Relaxed structures from a DFT study of an O vacancy near the interface of nitrided SiO2 on the polar faces of 4H-SiC

They can include metastable forms and reference structures, such as a clean host or a free molecule. Learned potentials proposed many of the starting structures, and made any amorphous part.

A periodic cell (C83H3N13O61Si122, charge +1, net moment 1 μB), relaxed in HSE06:
282
Lattice="11.0972 0 0 -0.4268 11.089 0 -0.4669 -0.38 26.8402" pbc="T T T"
C 7.994 0.711 0.573
C 2.041 2.076 0.74
C 3.295 7.3 0.708
C 0.21 7.954 0.699
C 10.139 2.948 0.829
C 6.342 6.527 0.767
C 1.221 5.069 0.89
N 8.38 8.796 0.914
N 5.412 9.575 0.896
N 10.552 10.98 0.923
N 5.014 1.386 0.956
N 7.104 3.616 0.999
N 4.202 4.293 1
N 9.254 5.832 1.034
N 2.458 10.258 0.967
Si 9.739 1.142 1.335
Si 5.033 7.863 1.309
Si 10.052 9.297 1.318
Si 7.11 10.015 1.281
Si 1.586 0.334 1.381
Si 6.688 1.912 1.379
Si 3.77 2.599 1.392
Si 2.953 5.525 1.447
Si 8.052 7.085 1.423
Si 1.998 8.559 1.351
Si 4.146 10.767 1.39
Si 0.774 3.343 1.452
Si 8.783 4.145 1.458
Si 5.85 4.786 1.458
Si -0.155 6.258 1.489
C 9.691 1.14 3.235
C 4.999 7.781 3.22
C 1.998 8.504 3.246
C 10.132 9.246 3.228
C 7.135 10.036 3.206
C 1.585 0.387 3.269
C 6.717 1.864 3.266
C 3.721 2.599 3.283
C 0.754 3.341 3.316
C 8.838 4.095 3.322
C 5.863 4.836 3.322
C 2.889 5.572 3.313
C -0.114 6.295 3.338
C 7.984 7.064 3.297
C 4.149 10.74 3.273
Si 6.283 0.147 3.895
Si 3.294 0.876 3.908
Si 0.307 1.611 3.9
Si 8.414 2.359 3.906
Si 5.434 3.097 3.915
Si 2.461 3.837 3.929
Si 10.554 4.568 3.938
Si 7.563 5.336 3.937
Si 4.59 6.07 3.92
Si 1.597 6.794 3.921
Si 9.695 7.545 3.918
Si 6.705 8.305 3.875
Si 3.715 9.012 3.879
Si 0.728 9.745 3.886
Si 8.845 10.493 3.86
C 6.282 0.143 5.795
C 3.296 0.878 5.8
C 0.306 1.612 5.791
C 8.419 2.355 5.797
C 5.439 3.099 5.802
C 2.454 3.839 5.811
C 10.555 4.574 5.816
C 7.564 5.33 5.816
C 4.587 6.069 5.806
C 1.594 6.796 5.81
C 9.693 7.542 5.804
C 6.701 8.288 5.782
C 3.717 9.008 5.785
C 0.733 9.741 5.783
C 8.842 10.484 5.766
Si 1.587 0.374 6.402
Si 9.696 1.114 6.398
Si 6.714 1.864 6.422
Si 3.735 2.605 6.415
Si 0.742 3.339 6.413
Si 8.839 4.089 6.411
Si 5.858 4.829 6.426
Si 2.883 5.568 6.419
Si -0.122 6.309 6.413
Si 7.984 7.056 6.422
Si 5.001 7.789 6.422
Si 2.014 8.518 6.425
Si 10.123 9.263 6.414
Si 7.135 10.003 6.411
Si 4.148 10.733 6.417
C 1.59 0.368 8.284
C 9.695 1.107 8.279
C 6.712 1.865 8.313
C 3.74 2.607 8.295
C 0.742 3.34 8.297
C 8.833 4.092 8.285
C 5.854 4.825 8.317
C 2.884 5.566 8.299
C -0.128 6.313 8.293
C 7.986 7.049 8.318
C 5 7.782 8.316
C 2.012 8.515 8.326
C 10.125 9.264 8.311
C 7.133 9.998 8.308
C 4.147 10.73 8.316
Si -0.111 -0.102 8.932
Si 7.992 0.632 8.934
Si 5.003 1.369 8.937
Si 2.041 2.082 8.883
Si 10.097 2.84 8.864
Si 7.136 3.596 8.934
Si 4.15 4.33 8.944
Si 1.17 5.099 8.884
Si 9.273 5.808 8.928
Si 6.278 6.55 8.943
Si 0.298 8.026 8.947
Si 8.418 8.776 8.938
Si 5.428 9.498 8.946
Si 2.437 10.24 8.949
Si 3.296 7.283 8.952
C 2.051 2.07 10.745
C 10.089 2.835 10.716
C 1.171 5.11 10.748
C -0.105 -0.096 10.841
C 7.993 0.635 10.835
C 4.997 1.368 10.835
C 7.142 3.6 10.831
C 9.276 5.803 10.833
C 6.281 6.546 10.844
C 8.419 8.781 10.836
C 4.152 4.33 10.856
C 3.288 7.273 10.862
C 0.287 8.021 10.862
C 5.422 9.486 10.851
C 2.43 10.234 10.863
Si 0.736 3.335 11.135
Si 9.713 1.143 11.434
Si 6.704 1.875 11.436
Si 8.869 4.064 11.429
Si 7.995 7.049 11.429
Si 1.594 0.4 11.488
Si 3.709 2.602 11.455
Si 5.868 4.822 11.473
Si 2.851 5.542 11.476
Si -0.116 6.277 11.468
Si 4.994 7.753 11.489
Si 1.997 8.501 11.469
Si 10.12 9.283 11.465
Si 7.127 10.003 11.454
Si 4.147 10.728 11.454
C 0.739 3.328 12.861
C 9.732 1.167 13.34
C 6.686 1.886 13.307
C 8.003 7.055 13.304
C 7.118 10.011 13.348
C 4.142 10.712 13.347
C 3.689 2.615 13.367
C 8.906 4.05 13.352
C 5.905 4.829 13.393
C 2.829 5.503 13.421
C -0.124 6.251 13.431
C 4.977 7.719 13.419
C 1.984 8.492 13.366
C 10.114 9.306 13.388
C 1.593 0.421 13.481
Si 6.259 0.165 13.938
Si 0.359 1.843 13.886
Si 8.409 2.356 13.918
Si 2.213 3.736 13.877
Si -0.372 4.378 13.879
Si 7.66 5.323 13.909
Si 9.685 7.569 13.926
Si 3.706 8.987 13.924
Si 3.337 0.89 13.99
Si 5.421 3.124 13.988
Si 1.572 6.741 14.023
Si 6.705 8.266 13.967
Si 0.724 9.75 14.02
Si 8.809 10.555 13.958
Si 4.555 5.957 14.053
C 0.734 3.311 15.178
H 6.73 8.255 15.449
O 7.936 5.442 15.533
O 3.632 0.954 15.613
O 8.393 2.186 15.556
O 3.53 8.934 15.569
O 8.571 10.727 15.611
N 6.298 0.41 15.681
O 4.528 5.662 15.695
N 9.52 7.749 15.675
N 5.363 3.095 15.753
N 1.641 6.815 15.83
N 0.765 9.432 15.781
Si 7.918 0.756 16.182
Si 5.043 1.456 16.281
H 0.718 3.28 16.267
Si 2.158 8.46 16.251
Si 8.926 6.316 16.438
Si -0.501 8.658 16.621
Si 4.986 4.478 16.734
O 10.323 5.491 16.755
Si 0.583 6.325 17.091
O 6.093 5.163 17.716
O 8.17 6.787 17.747
O 7.891 0.882 17.758
O 3.885 3.917 17.833
O 2.351 8.433 17.826
O 4.84 1.494 17.89
O 10.207 9.173 18.079
Si 6.831 6.338 18.536
O 1.07 5.909 18.574
Si 3.916 2.551 18.726
O 5.91 7.655 18.708
O 0.185 0.511 18.813
O 2.401 1.986 18.876
Si 7.621 0.262 19.213
O 5.925 10.335 19.253
Si 10.042 10.269 19.28
Si 2.382 8.894 19.368
O 2.042 10.462 19.408
Si 1.628 0.752 19.54
O 8.485 10.441 19.501
Si 5.471 8.84 19.724
O 7.41 5.803 19.935
O 3.873 8.732 19.925
O 10.079 6.232 20.109
Si 0.599 6.462 20.07
O 1.285 7.944 20.1
O 7.573 1.557 20.161
O 4.515 2.696 20.209
Si 8.768 5.471 20.747
O -0.445 9.836 20.724
O 8.918 3.845 20.786
O 1.328 0.942 21.128
O 6.153 8.533 21.138
Si 7.931 2.652 21.302
O 1.16 5.728 21.387
Si 5.103 2.577 21.709
O 6.529 3.347 21.738
Si 0.195 10.774 21.902
O 7.704 10.418 22.119
O 5.457 1.063 22.174
O 8.569 6.019 22.235
O 8.613 1.863 22.541
Si 6.662 9.239 22.484
O 4.017 3.119 22.754
O 1.293 10.019 22.81
O 10.547 0.169 22.868
Si 8.969 0.36 23.038
Si 1.291 5.796 23.005
O 7.4 8.135 23.347
O 5.434 9.86 23.317
O 1.858 4.373 23.468
Si 7.742 6.581 23.486
O 2.335 6.934 23.459
Si 5.326 0.263 23.578
O 6.398 5.707 23.684
O -0.09 6.112 23.761
O 3.77 0.222 23.912
Si 3.196 3.675 24.019
Si 2.063 10.395 24.192
O 8.571 0.001 24.576
O 4.586 7.335 24.67
O 6.143 0.934 24.819
O 4.187 4.707 24.764
Si 5.289 5.882 24.836
O 8.645 6.545 24.803
Si 2.993 7.536 24.8
O 2.556 9.065 24.929
O 2.645 2.57 25.061
Si 10.127 6.057 25.121
O 1.54 0.165 25.159
O -0.035 2.186 25.241
O 8.301 2.363 25.374
Si 7.603 0.882 25.549
O 9.98 4.482 25.496
Si 1.442 1.686 25.707
Si 9.751 2.923 25.856
O 2.556 6.727 26.142
O -0.295 7.15 26.145
O 6.097 5.889 26.224
H 0.793 4.692 26.641

A periodic cell (C83H3N13O61Si122), relaxed in HSE06:
282
Lattice="11.0972 0 0 -0.4268 11.089 0 -0.4669 -0.38 26.8402" pbc="T T T"
C 7.993 0.71 0.569
C 2.038 2.074 0.737
C 3.292 7.298 0.708
C 0.208 7.952 0.696
C 10.137 2.948 0.827
C 6.339 6.524 0.767
C 1.219 5.067 0.888
N 8.379 8.793 0.912
N 5.411 9.572 0.894
N 10.55 10.977 0.922
N 5.012 1.383 0.953
N 7.101 3.614 0.998
N 4.2 4.291 0.999
N 9.252 5.829 1.032
N 2.456 10.256 0.966
Si 9.736 1.141 1.333
Si 5.031 7.861 1.308
Si 10.051 9.294 1.318
Si 7.109 10.013 1.28
Si 1.584 0.332 1.379
Si 6.687 1.909 1.378
Si 3.767 2.596 1.391
Si 2.951 5.523 1.447
Si 8.05 7.082 1.423
Si 1.996 8.556 1.351
Si 4.145 10.764 1.389
Si 0.772 3.341 1.451
Si 8.781 4.142 1.458
Si 5.848 4.784 1.459
Si -0.157 6.256 1.488
C 9.689 1.138 3.232
C 4.998 7.778 3.217
C 1.997 8.501 3.244
C 10.131 9.243 3.226
C 7.134 10.034 3.204
C 1.584 0.384 3.266
C 6.716 1.86 3.263
C 3.719 2.596 3.28
C 0.752 3.338 3.313
C 8.837 4.092 3.32
C 5.862 4.833 3.321
C 2.888 5.569 3.312
C -0.115 6.292 3.336
C 7.982 7.061 3.295
C 4.147 10.737 3.271
Si 6.282 0.144 3.896
Si 3.292 0.873 3.908
Si 0.306 1.608 3.901
Si 8.413 2.356 3.907
Si 5.433 3.093 3.915
Si 2.46 3.834 3.929
Si 10.553 4.565 3.938
Si 7.562 5.333 3.938
Si 4.589 6.067 3.921
Si 1.596 6.791 3.922
Si 9.694 7.542 3.919
Si 6.703 8.302 3.876
Si 3.714 9.009 3.88
Si 0.727 9.743 3.887
Si 8.843 10.49 3.861
C 6.282 0.139 5.793
C 3.296 0.874 5.798
C 0.306 1.608 5.788
C 8.418 2.351 5.795
C 5.439 3.094 5.8
C 2.454 3.835 5.808
C 10.555 4.57 5.813
C 7.563 5.326 5.814
C 4.586 6.065 5.804
C 1.593 6.792 5.808
C 9.693 7.539 5.802
C 6.7 8.284 5.78
C 3.716 9.005 5.783
C 0.732 9.737 5.781
C 8.842 10.48 5.764
Si 1.587 0.37 6.405
Si 9.695 1.11 6.401
Si 6.713 1.86 6.424
Si 3.734 2.6 6.417
Si 0.742 3.335 6.415
Si 8.839 4.085 6.414
Si 5.858 4.825 6.428
Si 2.882 5.564 6.421
Si -0.123 6.306 6.417
Si 7.984 7.052 6.425
Si 5 7.785 6.424
Si 2.013 8.514 6.428
Si 10.123 9.259 6.418
Si 7.135 9.999 6.414
Si 4.147 10.729 6.419
C 1.589 0.363 8.282
C 9.695 1.102 8.278
C 6.713 1.861 8.311
C 3.739 2.601 8.292
C 0.742 3.335 8.294
C 8.834 4.088 8.283
C 5.854 4.82 8.312
C 2.884 5.561 8.296
C -0.127 6.309 8.29
C 7.987 7.045 8.315
C 4.999 7.777 8.312
C 2.012 8.511 8.323
C 10.125 9.259 8.31
C 7.134 9.994 8.305
C 4.146 10.725 8.314
Si -0.111 -0.107 8.938
Si 7.993 0.627 8.938
Si 5.003 1.365 8.94
Si 2.041 2.076 8.888
Si 10.098 2.835 8.868
Si 7.137 3.591 8.937
Si 4.15 4.324 8.946
Si 1.169 5.095 8.889
Si 9.274 5.804 8.934
Si 6.278 6.545 8.944
Si 8.419 8.771 8.943
Si 5.428 9.494 8.948
Si 3.295 7.278 8.955
Si 0.298 8.021 8.954
Si 2.436 10.235 8.955
C 2.051 2.062 10.746
C 10.089 2.83 10.715
C 1.171 5.104 10.747
C -0.104 -0.101 10.841
C 7.994 0.63 10.833
C 4.999 1.363 10.831
C 7.145 3.595 10.828
C 4.153 4.323 10.848
C 9.279 5.798 10.832
C 6.282 6.54 10.836
C 8.421 8.776 10.835
C 5.422 9.481 10.847
C 3.287 7.266 10.857
C 0.287 8.016 10.861
C 2.43 10.228 10.862
Si 0.737 3.33 11.14
Si 9.715 1.139 11.441
Si 6.705 1.871 11.438
Si 8.873 4.061 11.436
Si 7.996 7.043 11.433
Si 1.594 0.39 11.503
Si 3.709 2.596 11.457
Si 5.869 4.816 11.472
Si 2.853 5.535 11.48
Si -0.114 6.274 11.487
Si 4.993 7.746 11.488
Si 1.996 8.494 11.481
Si 10.123 9.277 11.48
Si 7.128 9.997 11.459
Si 4.147 10.723 11.457
C 0.737 3.322 12.863
C 9.731 1.164 13.341
C 6.688 1.882 13.306
C 8.003 7.05 13.296
C 7.118 10.005 13.347
C 4.143 10.709 13.344
C 3.69 2.606 13.363
C 8.909 4.048 13.352
C 5.906 4.822 13.382
C 2.834 5.492 13.406
C -0.119 6.249 13.435
C 4.977 7.713 13.406
C 1.985 8.483 13.363
C 10.115 9.305 13.388
C 1.592 0.408 13.489
Si 6.259 0.159 13.94
Si 0.363 1.836 13.892
Si 8.412 2.356 13.919
Si 2.213 3.732 13.875
Si -0.365 4.38 13.892
Si 7.66 5.322 13.91
Si 3.702 8.979 13.921
Si 3.334 0.881 13.991
Si 5.421 3.121 13.985
Si 4.555 5.953 14.044
Si 9.68 7.574 13.956
Si 6.706 8.256 13.966
Si 8.811 10.546 13.967
Si 1.585 6.727 14.057
Si 0.722 9.727 14.066
C 0.74 3.301 15.176
H 6.711 8.246 15.445
O 7.917 5.435 15.529
O 3.631 0.959 15.614
O 8.383 2.198 15.557
O 3.541 8.934 15.554
O 8.55 10.744 15.602
N 6.293 0.415 15.681
N 5.362 3.098 15.748
O 4.552 5.666 15.683
N 9.48 7.765 15.664
N 1.694 6.776 15.82
N 0.766 9.386 15.798
Si 7.913 0.766 16.181
Si 2.17 8.421 16.238
Si 5.041 1.46 16.279
H 0.727 3.289 16.264
Si 8.949 6.307 16.412
Si 4.993 4.487 16.729
O 10.34 5.477 16.694
Si -0.447 8.519 16.724
Si 0.527 6.452 17.108
O 6.09 5.168 17.723
O 8.194 6.753 17.743
O 7.888 0.893 17.759
O 3.895 3.922 17.827
O 2.457 8.424 17.809
O 4.851 1.502 17.89
O 10.097 9.299 18.031
Si 6.848 6.344 18.524
O 1.054 5.878 18.564
Si 3.934 2.566 18.725
O 5.934 7.67 18.701
O 0.198 0.57 18.841
O 2.429 1.996 18.901
Si 7.616 0.304 19.224
Si 2.408 8.89 19.339
O 5.944 10.346 19.267
Si 10.034 10.322 19.262
O 2.05 10.459 19.376
Si 1.653 0.754 19.544
O 8.503 10.563 19.598
Si 5.485 8.846 19.719
O 7.405 5.818 19.941
O 3.891 8.751 19.945
Si 0.611 6.462 20.03
O 10.082 6.254 20.127
O 1.306 7.946 20.072
O 7.511 1.614 20.155
O 4.545 2.726 20.207
Si 8.77 5.496 20.743
O -0.427 9.845 20.696
O 8.912 3.867 20.801
O 1.381 0.924 21.145
O 6.171 8.526 21.136
Si 7.921 2.678 21.307
O 1.164 5.745 21.376
Si 5.106 2.592 21.712
O 6.528 3.365 21.788
Si 0.206 10.762 21.884
O 7.688 10.423 22.142
O 5.445 1.073 22.175
O 8.561 6.041 22.237
O 8.617 1.865 22.527
Si 6.651 9.237 22.485
O 4.004 3.124 22.749
O 10.552 0.167 22.847
O 1.281 9.998 22.821
Si 8.977 0.366 23.028
Si 1.286 5.809 22.985
O 5.409 9.855 23.304
O 7.378 8.142 23.373
O 1.847 4.386 23.466
Si 7.734 6.589 23.487
O 2.332 6.939 23.461
Si 5.316 0.262 23.569
O 6.392 5.71 23.689
O -0.093 6.122 23.754
O 3.762 0.224 23.917
Si 3.183 3.682 24.01
Si 2.056 10.391 24.19
O 8.595 0.021 24.578
O 4.581 7.336 24.682
O 6.145 0.921 24.812
O 4.178 4.709 24.762
Si 5.282 5.881 24.837
O 8.64 6.545 24.806
Si 2.986 7.538 24.802
O 2.555 9.067 24.94
O 2.633 2.576 25.055
Si 10.125 6.061 25.112
O 1.535 0.164 25.161
O -0.043 2.184 25.24
O 8.29 2.375 25.377
Si 7.605 0.885 25.541
O 9.982 4.485 25.493
Si 1.436 1.685 25.702
Si 9.745 2.927 25.853
O 2.547 6.726 26.143
O -0.297 7.151 26.143
O 6.092 5.881 26.226
H 0.791 4.691 26.639
